Relaxed surfaces of ZrSn3O8 (Pmmm)

Miller indices refer to the conventional cell with roughly a = 6.8 Å, b = 13.6 Å, c = 3.2 Å. A slab's termination, or an adsorbate's site, needn't be the most stable one. Unless it was free, the lattice is the bulk crystal's, which may come from another functional.

A (010) slab (16 O, 6 Sn and 2 Zr atoms), relaxed in r2SCAN with the first 10 atoms held:
24
Lattice="3.2135 0 0 0 6.7752 0 0 0 27.7921" pbc="T T F"
Sn 0 0 12.168
O 0 2.072 12.168
Sn 1.607 3.388 12.168
O 0 4.703 12.168
O 1.607 0 13.474
O 1.607 3.388 14.22
Sn 1.607 0 15.537
O 0 1.315 15.536
Sn 0 3.388 15.522
O 0 5.46 15.536
O 1.607 3.388 7.494
O 0 1.253 8.638
O 0 5.522 8.638
Sn 0 3.388 8.66
Sn 1.607 0 8.869
O 1.607 3.388 10.108
O 1.607 0 10.863
O 1.607 3.388 16.855
O 1.607 0 17.57
Zr 1.607 3.388 18.844
Zr 0 0 19.095
O 0 2.135 19.117
O 0 4.641 19.117
O 1.607 0 20.238

A (361) slab (128 O, 48 Sn and 16 Zr atoms), relaxed in r2SCAN:
192
Lattice="11.7831 0 0 3.9917 17.5132 0 0 0 25.2861" pbc="T T F"
O 10.574 9.394 7.321
O 4.047 10.315 7.286
O 7.713 9.908 7.397
O 2.602 0.413 7.498
O 7.953 1.638 7.469
O 12.439 4.61 7.469
O 9.739 5.637 7.549
O 6.026 5.96 7.451
O 2.844 7.635 7.487
O 12.677 12.406 7.473
O 8.526 13.582 7.468
O 5.838 14.541 7.525
O 13.913 15.016 7.475
O 10.794 16.563 7.533
O 11.684 1.308 7.562
O 4.857 3.384 7.551
Sn 1.87 6.055 7.928
Zr 5.92 10.472 7.884
Sn 9.756 15.015 7.949
Sn 9.835 1.57 7.959
Sn 3.84 1.83 7.984
Sn 7.899 5.923 7.989
Zr 11.808 10.761 8.03
Sn 4.003 14.853 7.951
Zr 3.252 9.203 8.745
Zr 9.138 9.348 8.695
Sn 13.086 13.772 8.893
Sn 7.155 0.489 8.97
Sn 1.216 0.628 9.002
Sn 5.221 4.837 8.967
Sn 11.044 4.888 8.962
O 7.95 7.613 9.032
O 12.998 9.527 9.001
O 5.943 12.112 9.003
Sn 7.131 13.825 8.963
O 5.103 0.766 9.099
O 9.863 3.202 9.098
O 3.157 5.095 9.105
O 11.014 13.984 9.092
O 4.051 16.444 9.139
O 12.218 6.58 9.22
O 5.311 9.099 9.166
O 10.245 11.095 9.216
O 3.348 13.418 9.187
O 8.308 15.5 9.243
O 9.2 0.218 9.286
O 2.407 2.296 9.303
O 7.256 4.549 9.294
O 5.311 6.485 10.304
O 10.359 8.31 10.278
O 3.306 10.869 10.305
O 7.225 2.026 10.422
O 12.268 3.939 10.432
O 2.713 7.908 10.429
O 7.772 9.892 10.405
O 12.504 12.297 10.372
O 8.359 12.802 10.358
O 13.168 15.224 10.416
O 6.428 17.136 10.426
O 9.7 5.364 10.515
Sn 4.557 12.515 10.542
Sn 10.433 12.62 10.549
O 5.784 14.22 10.515
O 10.576 16.716 10.536
O 11.66 1.06 10.574
O 4.654 3.576 10.571
Sn 8.501 3.659 10.616
Sn 2.566 3.79 10.643
Zr 6.592 8.176 10.557
Zr 12.427 8.159 10.564
Sn 14.436 16.879 10.624
Sn 8.5 16.97 10.612
Zr 3.925 6.931 11.789
Zr 9.751 7.047 11.795
Sn 7.824 11.416 11.801
Sn 13.734 11.354 11.793
O 5.756 11.513 11.829
Sn 5.87 2.539 11.911
Sn 11.742 2.617 11.938
O 2.59 5.323 11.935
O 7.687 7.12 11.908
O 12.414 9.777 11.852
O 10.508 14.125 11.896
Sn 11.799 15.732 11.89
Sn 5.885 15.783 11.886
O 3.827 15.881 11.922
O 4.559 0.953 11.959
O 9.677 2.716 11.97
O 5.172 8.598 12.016
O 9.875 11.307 12.022
O 3.21 12.98 12.017
O 2.013 2.477 12.126
O 7.166 4.126 12.112
O 11.814 6.915 12.077
O 7.938 15.628 12.059
O 13.087 17.33 12.103
O 5.131 5.888 13.209
O 9.779 8.677 13.174
O 3.149 10.326 13.16
O 7.85 12.986 13.183
O 12.999 14.688 13.227
O 7.07 1.496 13.264
O 11.774 4.205 13.271
O 7.268 10.087 13.316
Sn 5.203 10.186 13.348
O 12.387 11.85 13.327
O 5.944 17.336 13.269
O 4.531 3.026 13.434
O 9.259 5.683 13.378
O 2.572 7.479 13.351
Sn 11.075 10.264 13.375
O 5.327 14.435 13.364
Sn 15.052 14.533 13.4
Sn 9.138 14.584 13.396
O 10.429 16.191 13.39
O 11.189 1.29 13.457
Sn 3.211 1.448 13.493
Sn 9.122 1.387 13.485
Zr 7.195 5.755 13.491
Zr 13.02 5.871 13.497
Sn 2.596 9.012 14.643
Sn 6.513 0.183 14.737
Sn 0.605 0.288 14.745
Zr 4.518 4.643 14.722
Zr 10.353 4.627 14.729
Sn 8.444 9.144 14.67
O 12.291 9.227 14.715
O 5.286 11.743 14.712
Sn 12.437 13.346 14.674
Sn 6.501 13.437 14.662
O 10.361 13.6 14.75
O 7.245 7.438 14.772
O 15.153 16.096 14.771
O 8.586 0 14.928
O 4.442 0.506 14.914
O 9.173 2.911 14.881
O 2.449 4.895 14.857
O 4.677 8.864 14.854
O 9.72 10.776 14.864
O 14.509 13.18 14.86
O 7.769 15.092 14.87
O 1.856 1.933 14.981
O 6.586 4.493 15.008
O 11.634 6.318 14.982
O 9.689 8.254 15.992
O 2.756 10.507 15.983
O 7.745 12.585 16.001
O 12.629 14.816 16.044
O 6.7 1.708 16.07
O 11.634 3.704 16.121
O 4.727 6.223 16.066
O 5.103 13.872 16.147
O 5.806 16.898 16.099
O 2.005 7.708 16.181
O 7.082 9.601 16.188
O 11.843 12.037 16.187
O 9.923 16.332 16.194
O 11.003 0.691 16.283
O 3.947 3.276 16.285
O 8.996 5.19 16.254
Sn 5.901 7.915 16.324
Sn 11.725 7.966 16.319
Sn 3.946 12.175 16.285
Sn 9.79 12.314 16.316
Sn 13.806 16.491 16.323
Sn 7.851 16.544 16.393
Zr 1.91 3.6 16.542
Zr 7.807 3.455 16.592
Zr 5.138 2.042 17.256
Sn 9.047 6.88 17.297
Sn 13.105 10.973 17.302
Sn 7.11 11.233 17.328
Sn 11.181 15.301 17.337
Sn 5.151 15.463 17.335
Zr 11.026 2.331 17.402
Sn 3.292 6.748 17.358
O 7.206 7.166 17.738
O 12.089 9.419 17.735
O 5.261 11.495 17.725
O 4.268 0.396 17.813
O 2.318 5.168 17.799
O 10.919 6.843 17.835
O 4.506 8.193 17.817
O 8.992 11.164 17.818
O 14.343 12.39 17.788
O 10.143 13.753 17.753
O 7.024 15.3 17.812
O 15.099 15.775 17.761
O 12.411 16.734 17.818
O 9.233 2.894 17.889
O 1.115 2.488 18
O 6.372 3.409 17.965

A (010) slab (16 O, 6 Sn and 2 Zr atoms), relaxed in r2SCAN with the first 10 atoms held:
24
Lattice="3.2135 0 0 0 6.7752 0 0 0 27.8119" pbc="T T F"
Sn 1.607 0 12.176
O 0 1.315 12.175
Sn 0 3.388 12.161
O 0 5.46 12.175
O 1.607 3.388 13.474
O 1.607 0 14.24
Zr 0 0 15.585
O 0 2.074 15.585
Zr 1.607 3.388 15.585
O 0 4.701 15.585
O 1.607 0 7.499
O 0 2.135 8.631
O 0 4.641 8.631
Sn 0 0 8.664
Sn 1.607 3.388 8.859
O 1.607 0 10.115
O 1.607 3.388 10.853
O 1.607 0 16.936
O 1.607 3.388 17.686
Sn 1.607 0 18.929
O 0 1.254 19.163
Sn 0 3.388 19.161
O 0 5.521 19.163
O 1.607 3.388 20.328

A (100) slab (32 O, 12 Sn and 4 Zr atoms), relaxed in r2SCAN with the first 20 atoms held:
48
Lattice="3.2135 0 0 0 13.5575 0 0 0 27.7936" pbc="T T F"
Zr 0 0 12.203
O 1.607 1.346 12.203
Sn 1.607 3.41 12.203
O 1.607 5.472 12.203
Sn 0 6.779 12.203
O 1.607 8.085 12.203
Sn 1.607 10.148 12.203
O 1.607 12.212 12.203
O 0 3.411 13.518
O 0 10.147 13.518
O 0 0 14.277
O 0 6.779 14.275
Zr 1.607 0 15.591
O 1.607 2.111 15.591
Sn 0 3.424 15.591
O 1.607 4.726 15.591
Sn 1.607 6.779 15.591
O 1.607 8.831 15.591
Sn 0 10.133 15.591
O 1.607 11.446 15.591
O 0 0 7.476
O 0 6.779 7.526
Zr 1.607 0 8.616
O 1.607 2.171 8.618
O 1.607 11.387 8.618
O 1.607 4.666 8.677
Sn 1.607 6.779 8.695
O 1.607 8.892 8.677
Sn 0 3.421 8.898
Sn 0 10.137 8.898
O 0 0 10.133
O 0 6.779 10.142
O 0 3.405 10.888
O 0 10.153 10.888
O 0 6.779 16.886
O 0 0 16.956
O 0 3.382 17.648
O 0 10.176 17.648
Zr 0 0 18.935
Sn 0 6.779 18.883
Sn 1.607 3.4 19.113
O 1.607 5.529 19.096
O 1.607 8.028 19.096
Sn 1.607 10.158 19.113
O 1.607 1.276 19.168
O 1.607 12.282 19.168
O 0 3.451 20.276
O 0 10.107 20.276

A (120) slab (48 O, 18 Sn and 6 Zr atoms), relaxed in r2SCAN with the first 32 atoms held:
72
Lattice="3.2135 0 0 0 19.1682 0 0 0 28.877" pbc="T T F"
O 0 3.32 11.778
O 0 8.097 11.793
O 0 12.902 11.776
O 0 17.711 11.763
O 1.607 0.938 12.298
O 1.607 5.709 12.32
O 1.607 10.481 12.34
O 1.607 15.32 12.292
Sn 0 0.017 13.219
Sn 0 4.785 13.243
Zr 0 14.369 13.243
Sn 0 9.552 13.268
O 1.607 18.257 14.147
O 1.607 3.86 14.167
O 1.607 8.631 14.189
O 1.607 13.417 14.195
O 0 1.472 14.694
O 0 6.249 14.709
O 0 11.026 14.724
O 0 15.835 14.71
Sn 1.607 2.402 15.625
Sn 1.607 7.179 15.639
Zr 1.607 16.763 15.639
Sn 1.607 11.957 15.654
O 0 3.332 16.555
O 0 8.109 16.57
O 0 12.886 16.585
O 0 17.692 16.568
O 1.607 0.942 17.084
O 1.607 5.728 17.09
O 1.607 10.498 17.112
O 1.607 15.27 17.132
O 1.607 0.669 7.422
O 1.607 5.471 7.448
O 1.607 10.144 7.393
O 1.607 15.093 7.383
Zr 0 9.606 8.414
Sn 0 14.498 8.416
Sn 0 0.078 8.457
Sn 0 4.854 8.475
O 1.607 3.725 9.308
O 1.607 8.457 9.322
O 1.607 13.369 9.294
O 1.607 18.131 9.316
O 0 11.004 9.879
O 0 15.82 9.943
O 0 1.429 9.962
O 0 6.164 10.007
Zr 1.607 11.974 10.836
Sn 1.607 16.788 10.847
Sn 1.607 2.4 10.854
Sn 1.607 7.167 10.863
Sn 0 4.802 17.989
Sn 0 9.566 18.021
Sn 0 14.335 18.05
Zr 0 0.026 18.075
O 1.607 3.839 18.923
O 1.607 8.592 18.911
O 1.607 13.361 18.946
O 1.607 18.168 18.961
O 0 6.123 19.537
O 0 1.346 19.631
O 0 10.89 19.567
O 0 15.679 19.581
Sn 1.607 7.234 20.406
Sn 1.607 11.996 20.437
Sn 1.607 16.791 20.441
Zr 1.607 2.55 20.483
O 0 7.813 21.447
O 0 3.161 21.467
O 0 12.575 21.479
O 0 17.378 21.484
